Relaxed structures: Pb(001) on ZrO2(001) (baddeleyite structure)

The metal film is strained to fit the substrate, and the learned potential PET-MAD placed it. DFT then relaxed the substrate's upper half and the film's two nearest planes, with the rest of the film rigid.

The interface (64 O, 36 Pb and 32 Zr atoms), relaxed in r2SCAN+rVV10:
132
Lattice="10.2613 0 0 0 10.4647 0 0 0 31.4217" pbc="T T F"
O 1.502 1.522 5.5
O 6.633 1.522 5.5
O 1.502 6.755 5.5
O 6.633 6.755 5.5
O 3.831 4.196 5.853
O 8.961 4.196 5.853
O 3.831 9.428 5.853
O 8.961 9.428 5.853
Zr 0.28 0.241 6.418
Zr 5.411 0.241 6.418
Zr 0.28 5.473 6.418
Zr 5.411 5.473 6.418
Zr 2.656 2.785 6.655
Zr 7.787 2.785 6.655
Zr 2.656 8.018 6.655
Zr 7.787 8.018 6.655
O 4.166 1.551 7.164
O 9.296 1.551 7.164
O 4.166 6.784 7.164
O 9.296 6.784 7.164
O 1.073 3.913 7.59
O 6.204 3.913 7.59
O 1.073 9.145 7.59
O 6.204 9.145 7.59
O 1.43 1.223 8.071
O 6.561 1.223 8.071
O 1.43 6.456 8.071
O 6.561 6.456 8.071
O 3.413 3.55 8.598
O 8.543 3.55 8.598
O 3.413 8.783 8.598
O 8.543 8.783 8.598
Zr 5.085 2.394 9.004
Zr 10.216 2.394 9.004
Zr 5.085 7.626 9.004
Zr 10.216 7.626 9.004
Zr 2.214 4.996 9.369
Zr 7.345 4.996 9.369
Zr 2.214 10.229 9.369
Zr 7.345 10.229 9.369
O 3.872 0.945 9.763
O 9.002 0.945 9.763
O 3.872 6.177 9.763
O 9.002 6.177 9.763
O 0.624 3.881 10.402
O 5.754 3.881 10.402
O 0.624 9.114 10.402
O 5.754 9.114 10.402
O 1.08 1.336 10.716
O 6.211 1.335 10.712
O 1.079 6.569 10.719
O 6.211 6.567 10.714
O 8.12 9.519 11.248
O 2.988 4.291 11.255
O 8.12 4.288 11.251
O 2.986 9.523 11.254
Zr 4.642 0.234 11.67
Zr 9.772 0.232 11.674
Zr 4.646 5.462 11.672
Zr 9.775 5.463 11.675
Zr 1.768 2.854 12.037
Zr 6.901 2.85 12.035
Zr 1.763 8.089 12.041
Zr 6.901 8.085 12.035
O 3.458 1.704 12.408
O 8.583 1.694 12.414
O 3.455 6.934 12.407
O 8.585 6.932 12.412
O 0.271 3.994 12.965
O 5.41 3.999 12.969
O 0.269 9.235 12.974
O 5.409 9.238 12.968
O 0.669 1.308 13.468
O 5.798 1.308 13.459
O 0.664 6.535 13.477
O 5.8 6.538 13.462
O 2.657 3.669 13.895
O 7.797 3.679 13.88
O 2.658 8.908 13.89
O 7.795 8.919 13.881
Zr 4.202 2.431 14.342
Zr 9.348 2.454 14.344
Zr 4.188 7.658 14.332
Zr 9.33 7.678 14.345
Zr 1.446 5.002 14.678
Zr 6.59 5.009 14.659
Zr 1.445 10.25 14.674
Zr 6.554 10.232 14.654
O 3.082 0.991 15.135
O 3.08 6.23 15.145
O 8.196 6.244 15.147
O 8.192 1.007 15.157
O 0.168 3.66 15.529
O 5.306 3.677 15.538
O 0.213 8.866 15.545
O 5.328 8.885 15.529
Pb 8.157 1.057 17.816
Pb 4.878 1.026 17.925
Pb 1.313 1.087 17.933
Pb 4.847 4.731 17.862
Pb 8.171 4.672 17.94
Pb 1.388 8.144 17.872
Pb 4.795 8.116 18.015
Pb 8.122 8.142 18.008
Pb 1.415 4.786 18.054
Pb 3.099 2.854 20.159
Pb 6.483 2.882 20.201
Pb 9.918 2.905 20.177
Pb 9.912 9.844 20.247
Pb 9.902 6.421 20.306
Pb 3.068 9.871 20.323
Pb 3.097 6.41 20.378
Pb 6.504 6.375 20.389
Pb 6.487 9.849 20.378
Pb 1.367 1.143 22.952
Pb 4.788 1.143 22.952
Pb 8.208 1.143 22.952
Pb 1.367 4.631 22.952
Pb 4.788 4.631 22.952
Pb 8.208 4.631 22.952
Pb 1.367 8.119 22.952
Pb 4.788 8.119 22.952
Pb 8.208 8.119 22.952
Pb 3.078 2.887 25.429
Pb 6.498 2.887 25.429
Pb 9.919 2.887 25.429
Pb 3.078 6.375 25.429
Pb 6.498 6.375 25.429
Pb 9.919 6.375 25.429
Pb 3.078 9.863 25.429
Pb 6.498 9.863 25.429
Pb 9.919 9.863 25.429

The strained film alone (36 Pb atoms), relaxed in r2SCAN+rVV10:
36
Lattice="10.2613 0 0 0 10.4647 0 0 0 31.4217" pbc="T T F"
Pb 1.372 1.132 17.949
Pb 4.799 1.115 17.945
Pb 8.168 1.096 17.96
Pb 1.365 4.679 17.962
Pb 4.797 4.679 17.955
Pb 8.184 4.661 17.951
Pb 1.389 8.118 17.951
Pb 4.819 8.133 17.952
Pb 8.195 8.125 17.957
Pb 3.069 2.891 20.236
Pb 6.482 2.891 20.247
Pb 9.912 2.893 20.221
Pb 3.087 6.396 20.287
Pb 6.503 6.392 20.315
Pb 9.918 6.389 20.274
Pb 9.926 9.85 20.258
Pb 3.088 9.867 20.279
Pb 6.498 9.854 20.311
Pb 1.367 1.143 22.952
Pb 4.788 1.143 22.952
Pb 8.208 1.143 22.952
Pb 1.367 4.631 22.952
Pb 4.788 4.631 22.952
Pb 8.208 4.631 22.952
Pb 1.367 8.119 22.952
Pb 4.788 8.119 22.952
Pb 8.208 8.119 22.952
Pb 3.078 2.887 25.429
Pb 6.498 2.887 25.429
Pb 9.919 2.887 25.429
Pb 3.078 6.375 25.429
Pb 6.498 6.375 25.429
Pb 9.919 6.375 25.429
Pb 3.078 9.863 25.429
Pb 6.498 9.863 25.429
Pb 9.919 9.863 25.429

The substrate's slab alone (64 O and 32 Zr atoms), relaxed in r2SCAN+rVV10:
96
Lattice="10.2613 0 0 0 10.4647 0 0 0 31.4217" pbc="T T F"
O 1.502 1.522 5.5
O 6.633 1.522 5.5
O 1.502 6.755 5.5
O 6.633 6.755 5.5
O 3.831 4.196 5.853
O 8.961 4.196 5.853
O 3.831 9.428 5.853
O 8.961 9.428 5.853
Zr 0.28 0.241 6.418
Zr 5.411 0.241 6.418
Zr 0.28 5.473 6.418
Zr 5.411 5.473 6.418
Zr 2.656 2.785 6.655
Zr 7.787 2.785 6.655
Zr 2.656 8.018 6.655
Zr 7.787 8.018 6.655
O 4.166 1.551 7.164
O 9.296 1.551 7.164
O 4.166 6.784 7.164
O 9.296 6.784 7.164
O 1.073 3.913 7.59
O 6.204 3.913 7.59
O 1.073 9.145 7.59
O 6.204 9.145 7.59
O 1.43 1.223 8.071
O 6.561 1.223 8.071
O 1.43 6.456 8.071
O 6.561 6.456 8.071
O 3.413 3.55 8.598
O 8.543 3.55 8.598
O 3.413 8.783 8.598
O 8.543 8.783 8.598
Zr 5.085 2.394 9.004
Zr 10.216 2.394 9.004
Zr 5.085 7.626 9.004
Zr 10.216 7.626 9.004
Zr 2.214 4.996 9.369
Zr 7.345 4.996 9.369
Zr 2.214 10.229 9.369
Zr 7.345 10.229 9.369
O 3.872 0.945 9.763
O 9.002 0.945 9.763
O 3.872 6.177 9.763
O 9.002 6.177 9.763
O 0.624 3.881 10.402
O 5.754 3.881 10.402
O 0.624 9.114 10.402
O 5.754 9.114 10.402
O 1.077 1.329 10.714
O 6.207 1.329 10.714
O 1.077 6.562 10.714
O 6.207 6.562 10.714
O 3.002 4.274 11.239
O 8.132 4.274 11.239
O 3.002 9.506 11.239
O 8.132 9.506 11.239
Zr 4.639 0.237 11.675
Zr 9.77 0.237 11.675
Zr 4.639 5.469 11.675
Zr 9.77 5.469 11.675
Zr 1.778 2.849 12.033
Zr 6.908 2.849 12.033
Zr 1.778 8.081 12.033
Zr 6.908 8.081 12.033
O 3.437 1.673 12.448
O 8.568 1.673 12.448
O 3.437 6.906 12.448
O 8.568 6.906 12.448
O 0.306 4.016 12.957
O 5.436 4.016 12.957
O 0.306 9.249 12.957
O 5.436 9.249 12.957
O 0.647 1.33 13.477
O 5.777 1.33 13.477
O 0.647 6.562 13.477
O 5.777 6.562 13.477
O 2.706 3.705 13.861
O 7.837 3.705 13.861
O 2.706 8.937 13.861
O 7.837 8.937 13.861
Zr 4.199 2.454 14.391
Zr 9.33 2.454 14.391
Zr 4.199 7.686 14.391
Zr 9.33 7.686 14.391
Zr 1.453 5.005 14.624
Zr 6.584 5.005 14.624
Zr 1.453 10.237 14.624
Zr 6.584 10.237 14.624
O 3.021 1.054 15.202
O 8.152 1.054 15.202
O 3.021 6.287 15.202
O 8.152 6.287 15.202
O 0.226 3.724 15.535
O 5.357 3.724 15.535
O 0.226 8.956 15.535
O 5.357 8.956 15.535

The strained film alone (36 Pb atoms), relaxed in r2SCAN+rVV10:
36
Lattice="10.2613 0 0 0 10.4647 0 0 0 31.4217" pbc="T T F"
Pb 1.404 1.077 17.536
Pb 4.824 1.077 17.536
Pb 8.245 1.077 17.536
Pb 1.404 4.565 17.536
Pb 4.824 4.565 17.536
Pb 8.245 4.565 17.536
Pb 1.404 8.053 17.536
Pb 4.824 8.053 17.536
Pb 8.245 8.053 17.536
Pb 3.114 2.821 19.849
Pb 6.535 2.821 19.849
Pb 9.955 2.821 19.849
Pb 3.114 6.309 19.849
Pb 6.535 6.309 19.849
Pb 9.955 6.309 19.849
Pb 3.114 9.798 19.849
Pb 6.535 9.798 19.849
Pb 9.955 9.798 19.849
Pb 1.405 1.079 22.525
Pb 4.826 1.079 22.525
Pb 8.246 1.079 22.525
Pb 1.405 4.567 22.525
Pb 4.826 4.567 22.525
Pb 8.246 4.567 22.525
Pb 1.405 8.056 22.525
Pb 4.826 8.056 22.525
Pb 8.246 8.056 22.525
Pb 3.116 2.823 25.002
Pb 6.536 2.823 25.002
Pb 9.957 2.823 25.002
Pb 3.116 6.311 25.002
Pb 6.536 6.311 25.002
Pb 9.957 6.311 25.002
Pb 3.116 9.8 25.002
Pb 6.536 9.8 25.002
Pb 9.957 9.8 25.002
